Relaxed surfaces of N7Ti8Cd4 (P-3m1)

Miller indices refer to the conventional cell with roughly a = 3.0 Å, c = 29.2 Å. A slab's termination, or an adsorbate's site, needn't be the most stable one. Unless it was free, the lattice is the bulk crystal's, which may come from another functional.

A (01-15) slab (20 Cd, 35 N and 40 Ti atoms), relaxed in PBEsol with the first 45 atoms held:
95
Lattice="2.9945 0 0 -1.4973 31.7667 0 0 0 28.3958" pbc="T T F"
Ti 1.497 29.24 11.54
Ti 1.497 7.982 11.576
Cd 1.497 16.147 11.713
N 0 30.708 11.83
Cd 0 13.502 11.948
Ti 0 0.41 12.121
Ti 0 21.668 12.085
Cd 1.497 19.14 12.268
N 1.497 1.857 12.421
N 1.497 23.001 12.436
Ti 0 3.294 12.725
Ti 0 24.469 12.726
N 1.497 4.764 13.015
N 1.497 25.944 13.014
Ti 0 6.24 13.302
Ti 0 27.415 13.303
N 1.497 7.708 13.592
N 1.497 28.851 13.608
Cd 1.497 11.568 13.76
Ti 0 9.04 13.943
Ti 0 30.299 13.907
Cd 0 17.206 14.08
N 0 0 14.198
Cd 1.497 14.561 14.316
Ti 1.497 1.468 14.488
Ti 1.497 22.726 14.452
Cd 0 20.199 14.636
N 0 2.916 14.788
N 0 24.059 14.803
Ti 1.497 4.352 15.093
Ti 1.497 25.527 15.094
N 0 5.822 15.382
N 0 27.003 15.381
Ti 1.497 7.298 15.669
Ti 1.497 28.473 15.671
N 0 8.766 15.96
N 0 29.91 15.975
Cd 0 12.627 16.128
Ti 1.497 10.099 16.311
Ti 1.497 31.357 16.275
Cd 1.497 18.265 16.447
N 1.497 1.059 16.565
Cd 0 15.619 16.683
Ti 0 23.785 16.82
Ti 0 2.527 16.856
Cd 1.497 17.276 7.273
Ti 0 19.788 7.452
N 1.497 21.079 7.598
Ti 0 22.486 8.137
N 1.497 23.95 8.29
Ti 0 25.34 8.738
Cd 0 15.067 8.827
N 1.497 26.804 8.85
Ti 0 28.223 9.31
N 1.497 29.709 9.429
Cd 1.497 12.574 9.534
Ti 1.497 20.609 9.682
Cd 0 18.041 9.861
Ti 0 31.113 9.889
N 0 0.831 10.016
N 0 21.987 10.088
Ti 1.497 23.437 10.399
Ti 1.497 2.261 10.477
N 0 3.739 10.609
N 0 24.919 10.661
Ti 1.497 26.402 10.976
Ti 1.497 5.145 11.064
N 0 6.677 11.177
Cd 0 10.469 11.161
N 0 27.818 11.264
N 1.497 3.949 17.132
Cd 1.497 21.298 17.235
N 1.497 25.09 17.219
Ti 0 26.622 17.332
Ti 0 5.364 17.42
N 1.497 6.848 17.735
N 1.497 28.028 17.787
Ti 0 29.505 17.919
Ti 0 8.33 17.996
N 1.497 9.78 18.308
N 1.497 30.936 18.38
Ti 1.497 0.653 18.506
Cd 1.497 13.726 18.535
Ti 0 11.158 18.713
Cd 0 19.192 18.862
N 0 2.058 18.967
Ti 1.497 3.543 19.086
N 0 4.963 19.546
Cd 1.497 16.699 19.569
Ti 1.497 6.427 19.658
N 0 7.816 20.106
Ti 1.497 9.281 20.259
N 0 10.688 20.798
Ti 1.497 11.979 20.944
Cd 0 14.49 21.123

A (0001) slab (4 Cd, 7 N and 8 Ti atoms), relaxed in PBEsol:
19
Lattice="2.9945 0 0 -1.4973 2.5933 0 0 0 41.1886" pbc="T T F"
Cd 1.497 0.864 7.195
Cd 0 1.729 9.846
Ti 1.497 0.864 12.24
N 0 0 13.309
Ti 0 1.729 14.534
N 1.497 0.864 15.764
Ti 0 0 16.984
N 0 1.729 18.173
Ti 1.497 0.864 19.374
N 0 0 20.594
Ti 0 1.729 21.815
N 1.497 0.864 23.015
Ti 0 0 24.205
N 0 1.729 25.425
Ti 1.497 0.864 26.654
N 0 0 27.88
Ti 0 1.729 28.949
Cd 1.497 0.864 31.343
Cd 0 1.729 33.993
